Relaxed structures: I4/mcm Ta2Si(101) on F-43m BAs(110)

2 cells of Ta2Si(101) on 3 of BAs(110), with [010] along [1-1-2]; the film is strained by +4.1% and −4.8% in the plane and +0.8% along its normal. The learned potential PET-MAD placed the film on the substrate, for up to three pairs of terminations. DFT then relaxed up to 6 Å on each side of the interface, with the rest of the substrate held and the rest of the film rigid, and the same atoms of each slab alone.

The interface (42 As, 42 B, 12 Si and 24 Ta atoms), relaxed in r2SCAN+rVV10:
120
Lattice="3.3803 4.7805 0 -6.7606 4.7805 0 0 0 48" pbc="T T F"
As -0.003 1.116 6.981
As -3.384 5.897 6.981
As -0.003 5.897 6.981
B -1.693 2.119 7.508
B -5.073 6.899 7.508
B -1.693 6.899 7.508
As -5.071 3.611 8.823
As -1.69 3.611 8.823
As 1.69 3.611 8.823
B -3.381 4.776 8.807
B -0.001 4.776 8.807
B -3.381 9.556 8.807
As 0.003 1.188 10.509
B -1.688 2.383 10.525
As -3.378 5.969 10.509
As 0.003 5.969 10.509
B -5.068 7.164 10.525
B -1.688 7.164 10.525
B 0 0 12.201
As -5.07 3.585 12.201
As -1.69 3.585 12.201
As 1.69 3.585 12.201
B -3.38 4.78 12.201
B 0 4.78 12.201
As 0 1.195 13.891
B -1.69 2.39 13.891
B 1.69 2.39 13.891
As -3.38 5.976 13.891
As 0 5.976 13.891
B -1.69 7.171 13.891
B 0 0 15.581
As -5.07 3.585 15.581
As -1.69 3.585 15.581
As 1.69 3.585 15.581
B -3.38 4.78 15.581
B 0 4.78 15.581
As 0 1.195 17.271
B -1.69 2.39 17.271
B 1.69 2.39 17.271
As -3.38 5.976 17.271
As 0 5.976 17.271
B -1.69 7.171 17.271
B 0 0 18.962
As -5.07 3.585 18.962
As -1.69 3.585 18.962
As 1.69 3.585 18.962
B -3.38 4.78 18.962
B 0 4.78 18.962
As 0 1.195 20.652
B -1.69 2.39 20.652
B 1.69 2.39 20.652
As -3.38 5.976 20.652
As 0 5.976 20.652
B -1.69 7.171 20.652
B 0 0 22.342
As -5.07 3.585 22.342
As -1.69 3.585 22.342
As 1.69 3.585 22.342
B -3.38 4.78 22.342
B 0 4.78 22.342
As 0 1.195 24.032
B -1.69 2.39 24.032
B 1.69 2.39 24.032
As -3.38 5.976 24.032
As 0 5.976 24.032
B -1.69 7.171 24.032
As -5.041 3.611 25.711
As -1.692 3.56 25.717
As 1.679 3.588 25.702
B -3.353 4.8 25.712
B -0.011 4.756 25.724
B -3.382 9.554 25.738
B -1.709 2.333 27.396
B 1.679 2.397 27.354
As -3.353 6.071 27.356
B -1.637 7.205 27.378
As 0.012 1.161 27.464
As -0.018 5.913 27.462
As -1.847 3.558 29.048
As 1.685 3.454 29.124
As -4.882 3.628 29.107
B -3.346 5.024 29.07
B -0.001 4.718 29.245
B -3.369 9.515 29.214
Ta -4.813 6.181 30.815
Ta 0.178 6.582 30.809
Si -0.633 0.915 30.98
Si -2.342 5.664 30.975
Ta -0.65 3.563 31.41
Ta -2.431 8.29 31.538
Ta -3.386 4.058 32.786
Ta 1.696 4.086 32.806
Si -1.863 1.903 33.039
Si -3.583 6.634 33.043
Ta 0.656 1.215 33.331
Ta -1.007 5.961 33.361
Ta -0.72 3.507 34.716
Ta -2.409 8.279 34.692
Si -3.221 2.809 35.035
Si 1.845 2.805 35.036
Ta -3.42 5.406 35.349
Ta 1.64 5.407 35.353
Ta 0.691 1.146 36.655
Ta -1 5.926 36.655
Si -4.563 3.748 37.002
Si 0.508 3.748 37.002
Ta -1.992 3.044 37.343
Ta -3.683 7.824 37.343
Ta -3.376 5.379 38.633
Ta 1.694 5.379 38.633
Si -5.922 4.701 38.932
Si -0.851 4.701 38.932
Ta 0.699 2.503 39.29
Ta -0.991 7.284 39.29
Ta -1.933 2.984 40.479
Ta -3.624 7.765 40.479
Ta -4.494 4.887 41.013
Ta 0.577 4.887 41.013
Si -0.339 0.823 41.105
Si -2.029 5.603 41.105

The strained slab of I4/mcm Ta2Si(101) alone (12 Si and 24 Ta atoms), relaxed in r2SCAN+rVV10:
36
Lattice="3.3803 4.7805 0 -6.7606 4.7805 0 0 0 24" pbc="T T F"
Si -0.588 0.92 6.857
Si -2.277 5.7 6.856
Ta -4.891 6.419 6.96
Ta 0.179 6.421 6.96
Ta -0.713 3.547 7.469
Ta -2.403 8.328 7.469
Ta -3.382 4.075 8.674
Ta 1.689 4.075 8.674
Si -1.838 1.885 9.05
Si -3.528 6.665 9.05
Ta 0.698 1.178 9.338
Ta -0.992 5.958 9.337
Ta -0.672 3.504 10.692
Ta -2.362 8.284 10.692
Si -3.189 2.817 10.988
Si 1.882 2.818 10.988
Ta -3.397 5.404 11.335
Ta 1.674 5.404 11.335
Ta 0.728 1.139 12.632
Ta -0.962 5.92 12.632
Si -4.525 3.741 12.978
Si 0.545 3.741 12.978
Ta -1.955 3.037 13.32
Ta -3.645 7.817 13.32
Ta -3.339 5.372 14.61
Ta 1.732 5.372 14.61
Si -5.884 4.694 14.909
Si -0.814 4.694 14.909
Ta 0.737 2.496 15.267
Ta -0.953 7.277 15.267
Ta -1.896 2.978 16.456
Ta -3.586 7.758 16.456
Ta -4.456 4.88 16.989
Ta 0.615 4.88 16.989
Si -0.301 0.816 17.081
Si -1.991 5.596 17.081
